Relaxed structures: Pm-3m TmMg(100) on C2/m NbTe2(20-1)

5 cells of TmMg(100) on 2 of NbTe2(20-1), with [010] along [010]; the film is strained by +4.2% and −1.6% in the plane and −1.6% along its normal. The learned potential PET-MAD placed the film on the substrate, for up to three pairs of terminations. DFT then relaxed up to 6 Å on each side of the interface, with the rest of the substrate held and the rest of the film rigid, and the same atoms of each slab alone.

The interface (20 Mg, 12 Nb, 24 Te and 20 Tm atoms), relaxed in r2SCAN+rVV10:
76
Lattice="3.6783 0 0 0 19.4712 0 0 0 40.32" pbc="T T F"
Te 1.834 5.496 7.11
Te 0 8.593 7.073
Te 3.673 15.231 7.11
Te 1.839 18.329 7.073
Te 3.675 2.143 7.598
Te 1.835 11.879 7.598
Nb 3.672 6.5 9.036
Nb 1.841 9.268 8.989
Nb 1.833 16.235 9.036
Nb 0.002 19.003 8.989
Nb 1.836 3.723 9.108
Nb 3.675 13.459 9.108
Te 1.835 1.115 10.464
Te 3.674 10.85 10.464
Te 3.676 4.408 11.012
Te 1.836 7.465 10.955
Te 1.837 14.144 11.012
Te 3.675 17.201 10.955
Te 0.023 1.896 13.628
Te 0.036 8.952 13.872
Te 1.852 18.354 13.966
Te 1.869 5.375 14.091
Te 1.874 11.898 14.241
Te 0.027 15.078 14.657
Nb 1.861 2.701 15.475
Nb 0.032 6.937 15.625
Nb 0.011 19.428 15.84
Nb 1.876 9.575 15.938
Nb 1.868 16.74 16.079
Nb 0.034 12.419 16.201
Te 0.03 4.329 16.898
Te 1.873 14.134 17.526
Te 1.87 7.214 17.632
Te 1.847 1.224 17.73
Te 0.033 17.554 18.038
Te 0.055 10.432 18.233
Tm 1.892 3.974 19.298
Tm 3.667 0.515 19.94
Tm 1.927 12.426 19.908
Tm 1.896 16.063 19.92
Tm 1.908 8.747 20.069
Mg 0.085 6.262 21.49
Mg 0.093 2.926 21.744
Mg 0.083 14.242 21.813
Mg 0.085 10.539 21.959
Mg 0.104 17.863 22.063
Tm 1.925 0.7 23.365
Tm 1.932 8.321 23.522
Tm 1.935 4.632 23.669
Tm 1.925 12.38 23.663
Tm 1.938 16.059 23.736
Mg 0.093 2.574 25.418
Mg 0.093 6.469 25.418
Mg 0.093 10.363 25.418
Mg 0.093 14.257 25.418
Mg 0.093 18.151 25.418
Tm 1.932 0.627 27.257
Tm 1.932 4.521 27.257
Tm 1.932 8.416 27.257
Tm 1.932 12.31 27.257
Tm 1.932 16.204 27.257
Mg 0.094 2.574 29.132
Mg 0.094 6.468 29.132
Mg 0.094 10.363 29.132
Mg 0.094 14.257 29.132
Mg 0.094 18.151 29.132
Tm 1.93 0.627 31.049
Tm 1.93 4.521 31.049
Tm 1.93 8.416 31.049
Tm 1.93 12.31 31.049
Tm 1.93 16.204 31.049
Mg 0.093 2.574 33.007
Mg 0.093 6.468 33.007
Mg 0.093 10.363 33.007
Mg 0.093 14.257 33.007
Mg 0.093 18.151 33.007

The strained slab of Pm-3m TmMg(100) alone (20 Mg and 20 Tm atoms), relaxed in r2SCAN+rVV10:
40
Lattice="3.6783 0 0 0 19.4712 0 0 0 26.88" pbc="T T F"
Tm 1.968 0.611 7.043
Tm 1.968 4.505 7.043
Tm 1.968 8.4 7.043
Tm 1.968 12.294 7.043
Tm 1.968 16.188 7.043
Mg 0.129 2.558 8.801
Mg 0.129 6.452 8.801
Mg 0.129 10.347 8.801
Mg 0.129 14.241 8.801
Mg 0.129 18.135 8.801
Tm 1.969 0.611 10.634
Tm 1.969 4.505 10.634
Tm 1.969 8.399 10.634
Tm 1.969 12.294 10.634
Tm 1.969 16.188 10.634
Mg 0.13 2.558 12.475
Mg 0.13 6.452 12.475
Mg 0.13 10.346 12.475
Mg 0.13 14.24 12.475
Mg 0.13 18.135 12.475
Tm 1.969 0.611 14.313
Tm 1.969 4.505 14.313
Tm 1.969 8.399 14.313
Tm 1.969 12.293 14.313
Tm 1.969 16.188 14.313
Mg 0.131 2.558 16.189
Mg 0.131 6.452 16.189
Mg 0.131 10.346 16.189
Mg 0.131 14.24 16.189
Mg 0.131 18.134 16.189
Tm 1.967 0.611 18.105
Tm 1.967 4.505 18.105
Tm 1.967 8.399 18.105
Tm 1.967 12.293 18.105
Tm 1.967 16.188 18.105
Mg 0.129 2.557 20.063
Mg 0.129 6.452 20.063
Mg 0.129 10.346 20.063
Mg 0.129 14.24 20.063
Mg 0.129 18.134 20.063

The interface (20 Mg, 12 Nb, 24 Te and 20 Tm atoms), relaxed in r2SCAN+rVV10:
76
Lattice="3.6783 0 0 0 19.4712 0 0 0 40.32" pbc="T T F"
Te 1.834 5.496 7.291
Te 0 8.593 7.253
Te 3.673 15.231 7.291
Te 1.839 18.329 7.253
Te 3.675 2.143 7.778
Te 1.835 11.879 7.778
Nb 3.672 6.5 9.217
Nb 1.841 9.268 9.17
Nb 1.833 16.235 9.217
Nb 0.002 19.003 9.17
Nb 1.836 3.723 9.289
Nb 3.675 13.459 9.289
Te 1.835 1.115 10.644
Te 3.674 10.85 10.644
Te 1.836 7.465 11.136
Te 3.675 17.201 11.136
Te 3.676 4.408 11.193
Te 1.837 14.144 11.193
Te 1.838 11.699 13.739
Te 3.676 8.601 13.965
Te 3.676 2.004 14.142
Te 1.837 18.559 14.184
Te 3.677 15.234 14.452
Te 1.837 5.339 14.603
Nb 3.677 12.495 15.588
Nb 1.837 9.64 15.816
Nb 1.837 2.672 16.034
Nb 3.676 6.971 16.093
Nb 1.838 16.722 16.087
Nb 3.676 19.35 16.216
Te 1.838 14.039 17.139
Te 3.676 4.344 17.383
Te 3.676 10.801 17.611
Te 1.837 7.835 18.046
Te 1.837 1.01 18.235
Te 3.678 17.033 18.176
Mg 3.676 13.783 19.39
Mg 3.676 6.211 19.624
Mg 3.675 3.094 19.917
Mg 3.675 19.064 20.029
Mg 3.675 10.737 20.363
Tm 1.834 16.401 21.152
Tm 1.836 8.35 21.537
Tm 1.836 1.315 21.834
Tm 1.836 12.867 21.92
Tm 1.836 4.901 22.018
Mg 3.674 18.436 23.276
Mg 3.674 10.59 23.434
Mg 3.674 14.894 23.517
Mg 3.674 6.9 23.715
Mg 3.675 2.998 23.762
Tm 1.835 1.039 25.387
Tm 1.835 4.933 25.387
Tm 1.835 8.827 25.387
Tm 1.835 12.722 25.387
Tm 1.835 16.616 25.387
Mg 3.674 2.986 27.226
Mg 3.674 6.88 27.226
Mg 3.674 10.774 27.226
Mg 3.674 14.669 27.226
Mg 3.674 18.563 27.226
Tm 1.829 1.04 29.141
Tm 1.829 4.935 29.141
Tm 1.829 8.829 29.141
Tm 1.829 12.723 29.141
Tm 1.829 16.617 29.141
Mg 3.674 2.989 31.039
Mg 3.674 6.884 31.039
Mg 3.674 10.778 31.039
Mg 3.674 14.672 31.039
Mg 3.674 18.566 31.039
Tm 1.832 1.041 32.882
Tm 1.832 4.935 32.882
Tm 1.832 8.829 32.882
Tm 1.832 12.724 32.882
Tm 1.832 16.618 32.882

The strained slab of Pm-3m TmMg(100) alone (20 Mg and 20 Tm atoms), relaxed in r2SCAN+rVV10:
40
Lattice="3.6783 0 0 0 19.4712 0 0 0 26.88" pbc="T T F"
Mg 3.672 3.011 6.955
Mg 3.672 6.905 6.955
Mg 3.672 10.8 6.955
Mg 3.672 14.694 6.955
Mg 3.672 18.588 6.955
Tm 1.833 1.064 8.899
Tm 1.833 4.958 8.899
Tm 1.833 8.852 8.899
Tm 1.833 12.747 8.899
Tm 1.833 16.641 8.899
Mg 3.672 3.011 10.746
Mg 3.672 6.905 10.746
Mg 3.672 10.8 10.746
Mg 3.672 14.694 10.746
Mg 3.672 18.588 10.746
Tm 1.833 1.064 12.567
Tm 1.833 4.958 12.567
Tm 1.833 8.852 12.567
Tm 1.833 12.747 12.567
Tm 1.833 16.641 12.567
Mg 3.672 3.011 14.406
Mg 3.672 6.905 14.406
Mg 3.672 10.8 14.406
Mg 3.672 14.694 14.406
Mg 3.672 18.588 14.406
Tm 1.826 1.065 16.32
Tm 1.826 4.96 16.32
Tm 1.826 8.854 16.32
Tm 1.826 12.748 16.32
Tm 1.826 16.642 16.32
Mg 3.671 3.014 18.219
Mg 3.671 6.909 18.219
Mg 3.671 10.803 18.219
Mg 3.671 14.697 18.219
Mg 3.671 18.591 18.219
Tm 1.83 1.066 20.062
Tm 1.83 4.96 20.062
Tm 1.83 8.854 20.062
Tm 1.83 12.749 20.062
Tm 1.83 16.643 20.062
